Relaxed structures: amorphous Si69Y31 oxynitride with 50% N

A learned potential made each cell by melting and quenching, and DFT then relaxed it at 0 K.

A cell of the glass, with its volume free (N31O31Si29Y13), relaxed in r2SCAN+rVV10:
104
Lattice="11.035 0 0 0 11.035 0 0 0 11.035" pbc="T T T"
N 3.07 5.028 0.092
Si 1.969 0.296 0.197
Si 10.873 6.168 0.347
Si 2.789 6.775 0.508
N 9.362 6.859 0.564
Si 9.122 4.056 0.776
N 1.152 7.202 0.841
Si 0.46 8.738 0.915
O 1.611 1.644 0.956
O 4.548 2.757 1.078
O 1.399 10.082 1.11
N 10.754 4.626 1.155
N 9.689 0.597 1.325
Si 4.072 4.38 1.405
N 5.771 5.074 1.458
N 7.4 8.609 1.536
N 3.714 7.541 1.668
Si 8.912 7.829 1.809
Y 7.551 10.89 1.941
O 10.232 8.881 1.997
O 5.62 0.61 2.168
N 8.383 3.956 2.281
Si 4.951 1.973 2.542
N 3.087 4.394 2.714
Si 6.806 4.37 2.787
Y 5.782 7.4 2.792
Si 3.198 8.541 2.925
Y 10.84 10.882 2.919
O 8.846 7.039 3.213
O 5.992 3.02 3.255
N 1.666 8.946 3.389
O 3.671 1.853 3.526
Y 10.4 4.129 3.545
N 4.559 8.913 3.77
Si 2.99 3.305 3.936
O 8.612 10.766 3.852
N 6.68 5.56 4.01
O 0.507 5.741 4.286
O 1.408 2.769 4.358
Si 7.963 6.598 4.515
N 10.099 1.726 4.652
Si 1.452 9.091 5.035
N 7.109 7.93 5.142
O 1.066 10.945 5.078
Si 8.904 0.602 5.189
Si 0.614 1.553 5.262
O 3.62 3.876 5.338
N 9.229 5.889 5.516
N 10.982 8.278 5.527
Si 10.899 6.482 5.565
Y 4.802 9.457 5.83
O 7.587 1.172 6.007
N 7.485 3.922 6.186
N 2.614 8.907 6.238
Y 5.437 4.9 6.264
O 9.455 10.571 6.312
O 4.062 0.407 6.412
O 1.002 1.847 6.774
Si 8.355 5.169 6.84
Si 7.354 7.906 6.799
Si 10.175 9.174 6.75
Si 7.212 2.492 6.927
O 5.534 2.564 6.98
Y 2.186 3.849 7.019
N 0.615 5.885 7.002
O 8.94 8.274 7.378
O 6.445 9.129 7.412
Y 2.065 10.979 7.444
N 7.224 6.331 7.474
Si 4.516 1.433 7.578
N 3.522 5.518 7.86
Y 2.145 7.559 8.029
N 0.241 9.574 7.964
O 3.212 2.168 8.175
N 9.368 4.626 8.156
Si 11.018 5.134 8.389
N 7.677 2.332 8.553
O 0.876 3.818 8.793
O 3.34 9.643 8.794
Y 7.343 10.629 8.846
N 5.258 0.616 8.872
Si 8.647 3.501 9.285
Y 8.789 6.877 9.398
Si 10.89 10.264 9.431
O 9.579 0.217 9.543
Si 3.907 5.47 9.501
N 0.023 6.166 9.691
O 1.144 0.229 9.783
N 5.356 4.615 9.762
Si 4.429 10.37 9.766
O 8.106 8.877 9.934
O 3.377 7.084 9.975
Y 5.844 2.348 10.21
O 10.835 9.071 10.501
N 5.719 9.628 10.472
N 9.663 2.804 10.559
N 7.931 4.54 10.569
O 6.608 6.922 10.593
O 3.531 0.138 10.92
O 7.531 1.018 10.905
Si 9.203 1.177 10.912
Y 1.147 3.423 10.916
Si 6.401 5.314 10.87
Si 6.839 8.54 10.928

A cell of the glass, with its volume free (N31O31Si29Y13), relaxed in r2SCAN+rVV10:
104
Lattice="10.8648 0 0 0 10.8648 0 0 0 10.8648" pbc="T T T"
Si 3.295 10.543 0.171
N 2.801 6.739 0.274
Si 4.271 7.553 0.338
N 3.549 3.847 0.439
N 9.69 7.312 0.39
O 9.707 10.56 0.513
Y 8.344 3.904 0.682
N 1.896 9.699 0.669
Si 0.25 3.379 0.794
N 3.98 1.106 0.909
Si 8.228 10.85 0.962
N 1.345 2.128 1.227
Si 2.98 2.569 1.367
O 8.124 1.576 1.489
N 10.142 4.133 1.952
Si 10.056 7.373 2.035
N 4.706 7.676 1.967
O 0.801 6.807 2.068
O 7.723 9.978 2.231
Y 2.52 8.662 2.511
Si 4.244 0.983 2.635
O 7.026 3.603 2.561
Si 7.211 2.019 2.735
O 10.291 8.835 2.698
N 5.877 0.997 3.104
N 3.374 2.427 3.055
O 3.11 5.998 3.167
O 6.595 6.818 3.237
Y 5.835 9.314 3.234
N 3.582 10.424 3.245
N 9.312 6.416 3.311
Si 4.843 6.505 3.289
Si 1.522 6.188 3.435
Si 10.141 4.777 3.5
Y 1.59 1.076 3.715
O 10.301 1.376 3.755
Y 9.398 10.126 4.036
N 0.885 4.862 4.134
O 5.093 5.081 4.107
Si 7.93 7.002 4.141
N 7.845 1.695 4.329
O 1.477 7.598 4.317
O 4.542 7.702 4.482
O 7.773 8.615 4.559
N 9.252 4.004 4.728
Y 3.19 4.057 4.748
Si 6.251 1.204 4.809
Si 9.417 2.326 4.754
O 0.764 10.031 4.845
Y 6.901 4.163 4.969
Si 1.234 8.647 5.529
O 1.88 2.237 5.63
N 5.385 2.466 5.621
O 7.778 6.275 5.609
N 5.99 10.777 5.866
Si 3.898 7.477 5.974
O 2.766 8.781 6.127
N 9.791 1.848 6.318
N 3.189 6.007 6.291
O 0.171 7.948 6.568
Si 5.145 1.191 6.806
Y 7.045 8.88 6.776
N 9.261 9.839 6.788
Y 9.552 5.583 6.909
O 5.018 7.988 7.009
Si 1.98 1.541 7.097
Si 9.943 0.43 7.246
N 3.552 0.921 7.281
N 7.916 3.746 7.277
O 0.759 0.467 7.503
Si 9.22 2.716 7.677
O 0.85 5.546 7.707
Si 2.467 6.119 7.816
Si 10.056 8.658 7.777
N 6.072 1.674 8.236
Y 3.66 9.536 8.175
O 1.719 2.663 8.338
O 10.298 3.796 8.261
Si 6.71 3.32 8.366
N 9.009 7.43 8.363
O 2.41 7.612 8.506
O 5.958 9.788 8.481
N 9.016 1.186 8.56
N 5.499 4.379 8.744
Si 1.051 4.208 8.797
N 2.804 4.857 8.923
O 0.06 9.326 8.971
Si 7.422 1.165 9.288
Y 3.887 2.687 9.347
O 2.811 0.338 9.613
Si 6.119 5.604 9.633
O 7.425 2.762 9.833
N 7.686 5.676 10.116
O 5.162 6.779 10.053
Si 8.487 7.221 10.069
Si 6.213 9.525 10.057
Y 0.405 0.604 10.348
O 7.272 8.338 10.343
Y 0.958 7.872 10.421
N 7.08 0.063 10.528
N 0.936 4.541 10.517
N 4.55 9.27 10.643
O 10.047 2.587 10.706
Si 2.617 5.118 10.653

A cell of the glass, with its volume free (N31O31Si29Y13), relaxed in r2SCAN+rVV10:
104
Lattice="11.0522 0 0 0 11.0522 0 0 0 11.0522" pbc="T T T"
Si 8.188 4.354 0.124
Y 1.499 1.629 0.314
N 0.84 5.59 0.33
O 8.735 0.867 0.407
Si 7.31 1.705 0.36
N 2.622 3.675 1.04
N 8.953 5.643 0.951
Si 4.77 0.054 1.104
O 6.306 0.725 1.247
O 7.737 3.078 1.172
Y 0.488 9.453 1.159
O 0.13 3.085 1.423
Si 1.126 4.399 1.477
Si 3.783 8.282 1.5
N 4.189 6.633 1.649
O 0.215 0.385 1.668
N 3.779 1.261 1.713
O 4.85 9.571 1.683
Si 3.605 2.892 2.141
N 2.398 8.861 2.262
Si 8.362 5.833 2.515
Y 9.87 1.759 2.632
N 4.995 3.837 2.627
Si 5.147 5.665 2.654
N 6.736 6.103 2.802
N 1.222 4.929 3.092
O 8.874 7.367 3.065
O 8.973 4.575 3.36
Y 5.99 1.554 3.48
O 8.001 1.197 3.783
Si 1.886 8.783 3.804
N 0.102 8.951 3.788
N 3.025 2.961 3.968
Si 1.475 3.653 4.227
Si 9.893 7.879 4.198
Si 4.496 3.941 4.338
N 0.146 2.658 4.36
N 4.499 5.634 4.38
Si 1.146 6.036 4.36
O 6.784 9.402 4.441
O 10.637 6.462 4.573
N 2.2 7.312 4.576
N 4.873 0.109 4.782
Y 6.873 7.21 4.775
O 1.951 10.14 4.832
N 10.262 0.283 4.98
Si 0.298 10.107 5.11
N 5.4 2.941 5.306
Y 9.722 4.409 5.299
Si 3.668 6.813 5.342
Si 5.411 9.687 5.328
N 4.727 8.12 5.434
N 9.038 8.471 5.521
Y 8.072 10.846 5.473
N 1.336 4.799 5.551
Y 3.394 1.327 5.715
Si 10.947 1.65 5.697
O 7.687 5.311 5.69
O 1.238 1.158 6.52
O 9.921 2.476 6.662
O 0.151 9.548 6.715
Si 6.01 2.558 6.828
O 7.172 1.378 6.869
N 3.269 6.266 6.93
Si 9.964 8.42 6.914
O 6.014 9.792 6.926
Si 2.13 5.019 7.064
O 10.795 7.048 7.092
O 2.773 3.529 7.312
Si 7.521 5.271 7.302
O 9.254 5.011 7.597
N 4.69 1.797 7.688
N 6.758 3.793 7.821
Y 4.643 7.918 7.803
N 6.826 6.627 7.927
O 0.918 5.138 8.222
Si 10.525 5.925 8.226
O 9.112 8.716 8.231
N 3.272 9.707 8.418
Y 1.307 10.982 8.374
Y 6.008 0.166 8.603
Y 8.881 2.442 8.613
Si 3.539 2.747 8.575
O 8.242 0.119 9.055
O 2.394 1.781 9.252
Si 6.005 3.696 9.474
O 10.647 0.815 9.621
N 4.325 3.869 9.565
Si 6.597 6.554 9.627
N 10.087 6.692 9.662
O 5.011 6.907 9.774
Si 9.124 8.125 9.786
N 6.72 2.171 9.923
Si 3.254 9.766 10.068
N 9.536 3.984 10.181
O 7.591 7.728 10.244
Si 9.375 10.963 10.213
N 6.796 4.968 10.351
O 4.55 10.772 10.535
O 1.855 10.471 10.631
N 9.778 9.396 10.706
Y 3.332 5.629 10.793
Si 10.283 5.454 10.886
O 3.289 8.371 10.939

A cell of the glass, with its volume free (N31O31Si29Y13), relaxed in r2SCAN+rVV10:
104
Lattice="10.8422 0 0 0 10.8422 0 0 0 10.8422" pbc="T T T"
N 10.597 4.296 0.015
Y 5.862 8.527 0.008
Si 7.774 0.043 0.142
Si 0.798 2.998 0.08
O 6.085 0.088 0.273
Si 5.296 1.544 0.281
Y 8.71 2.869 0.344
O 10.668 1.76 0.481
O 6.329 2.746 0.633
O 2.154 6.413 0.565
Y 5.968 4.977 0.908
O 10.285 7.017 0.907
N 3.787 4.371 1.132
O 8.171 4.989 1.119
Y 2.313 10.379 1.07
O 1.705 2.754 1.534
N 8.296 0.722 1.597
N 4.114 1.421 1.57
O 4.4 6.804 1.611
O 4.256 9.321 1.575
Si 3.109 5.787 1.688
Si 3.302 2.982 1.854
Si 10.1 7.423 2.46
Si 4.617 8.125 2.601
Si 8.479 4.905 2.688
O 8.789 8.384 2.746
O 0.784 10.658 2.695
N 6.205 7.65 2.943
O 9.076 3.406 2.977
Si 7.618 0.589 3.082
O 9.667 5.952 3.14
Y 0.042 2.019 3.2
Si 4.573 1.456 3.322
O 2.694 5.857 3.301
N 0.536 7.922 3.401
N 3.699 2.914 3.515
N 6.967 4.965 3.483
N 6.275 1.561 3.718
Si 7.508 8.44 3.751
Si 0.653 9.513 3.868
O 1.024 3.918 4.016
N 3.714 8.158 4.008
N 7.103 10.048 4.04
Si 6.281 6.331 4.2
O 8.7 1.105 4.25
N 4.375 0.065 4.429
Si 2.397 3.205 4.613
O 1.87 1.656 4.652
Si 3.273 6.626 4.685
Si 6.022 0.24 4.915
O 1.937 9.86 4.88
Y 7.774 3.296 4.975
Y 0.211 5.731 5.036
Si 3.513 9.524 4.993
N 7.394 7.352 5.081
N 10.368 9.974 5.096
N 4.841 5.936 5.158
Si 9.486 0.502 5.611
O 8.938 5.236 5.606
N 10.355 1.958 5.692
N 2.975 4.017 5.939
N 2.147 6.821 6
O 5.882 3.49 6.139
Si 4.578 4.474 6.176
Si 8.387 6.619 6.301
O 6.228 0.588 6.477
Y 1.394 0.776 6.522
N 3.739 9.087 6.641
Si 10.326 9.158 6.641
N 9.677 7.644 6.736
O 0.213 4.283 7.009
Si 10.14 2.913 7.117
O 8.464 3.011 7.128
Si 2.386 8.098 7.191
N 9.222 10.534 7.188
O 3.07 1.621 7.552
N 7.376 6.403 7.644
N 1.041 9.264 7.563
O 4.487 4.931 7.765
Y 5.194 7.116 7.826
Y 2.149 4.943 7.912
Y 4.811 10.614 7.987
Y 6.588 2.705 8.199
N 10.675 1.865 8.331
N 2.888 7.246 8.636
Si 9.571 0.666 8.701
Y 8.253 8.589 8.676
N 6.033 9.016 8.71
Si 2.956 1.71 9.179
Si 7.492 5.769 9.221
Si 1.083 9.878 9.291
O 0.631 6.363 9.436
O 7.483 4.153 9.485
O 10.311 10.226 9.473
N 8.141 1.028 9.595
N 4.644 1.736 9.561
N 2.245 0.249 9.668
O 2.048 3.021 9.748
O 8.964 6.373 9.688
Si 1.874 7.287 10.038
N 6.199 6.466 10.072
Si 10.302 5.907 10.537
N 1.482 8.815 10.531
O 7.957 9.27 10.78

A cell of the glass, with its volume free (N31O31Si29Y13), relaxed in r2SCAN+rVV10:
104
Lattice="10.8395 0 0 0 10.8395 0 0 0 10.8395" pbc="T T T"
Si 6.489 4.751 0.307
N 8.148 5.186 0.334
Si 1.468 1.442 0.524
O 10.759 2.045 0.507
Y 9.085 0.586 0.597
O 1.512 7.817 0.563
O 2.785 5.362 0.674
Si 1.035 9.407 0.843
O 5.061 1.284 1.008
Si 8.936 8.166 1.045
O 10.726 4.581 1.233
N 10.163 9.343 1.228
Si 2.683 6.837 1.409
N 4.118 7.687 1.473
Si 9.269 5.242 1.642
O 7.446 8.749 1.64
N 5.936 4.099 1.742
Y 3.766 3.257 1.826
N 9.478 6.868 1.911
O 1.794 1.614 2.153
O 1.679 9.627 2.372
Si 5.561 0.804 2.478
O 5.174 10.005 2.544
N 7.277 0.354 2.721
Y 10.836 3.13 2.883
N 8.734 4.167 2.91
Si 6.758 9.543 2.898
Si 7.045 4.457 2.974
N 2.129 6.693 3.095
Y 0.163 7.856 3.137
O 9.704 1.261 3.293
N 6.984 6.162 3.391
N 4.82 1.851 3.501
Y 4.026 8.2 3.51
O 2.489 3.894 3.621
Y 1.349 0.267 4.016
Si 8.321 0.792 4.036
Si 1.91 5.361 4.12
O 0.286 5.039 4.21
Si 7.627 7.373 4.431
N 6.593 8.748 4.366
N 6.29 3.97 4.523
Si 6.008 5.633 4.749
N 4.506 6.305 4.669
N 9.258 7.691 4.679
Si 5.713 2.371 4.815
O 0.389 9.37 4.893
O 8.78 10.357 4.958
N 7.173 1.486 5.165
O 0.73 2.008 5.305
O 2.987 0.531 5.381
Y 9.245 5.092 5.414
Si 9.734 9.107 5.509
N 7.19 6.353 5.837
Y 2.585 2.978 5.884
N 2.361 5.355 5.872
Si 3.858 6.214 6.191
N 4.745 2.26 6.296
N 9.301 2.865 6.271
Si 7.884 2.075 6.64
O 3.408 7.686 6.677
Y 6.762 9.641 6.707
Si 3.839 0.623 6.775
Si 10.794 2.298 6.803
O 10.688 6.148 6.776
Si 1.146 5.224 7.146
N 5.119 5.439 7.226
N 9.508 9.169 7.187
N 4.593 10.032 7.203
O 8.1 0.635 7.507
N 6.878 3.166 7.5
N 0.882 3.588 7.451
Si 5.195 3.583 7.466
Si 6.648 6.387 7.461
N 0.042 0.846 7.839
O 6.462 7.911 7.93
Si 3.49 8.833 7.885
N 2.718 1.172 8.024
N 1.857 9.332 8.145
Si 9.486 10.666 8.057
N 3.79 3.679 8.394
Y 0.171 7.762 8.384
N 7.771 5.601 8.493
O 1.721 5.959 8.488
Si 1.485 0.069 8.624
Si 7.693 3.861 8.841
Si 3.42 2.247 9.194
O 9.153 3.325 9.2
O 4.005 7.943 9.168
O 4.9 1.568 9.37
Y 3.7 5.711 9.48
O 9.409 10.31 9.602
O 10.188 6.121 9.658
O 6.434 3.718 9.884
Y 0.222 3.979 9.948
Si 8.59 6.21 9.879
O 5.95 10.175 10.191
Si 5.902 0.898 10.434
O 8.289 7.768 10.369
O 5.631 5.989 10.523
O 7.38 1.446 10.643
N 2.465 2.559 10.565
N 1.44 10.735 10.553
Y 5.628 8.192 10.714
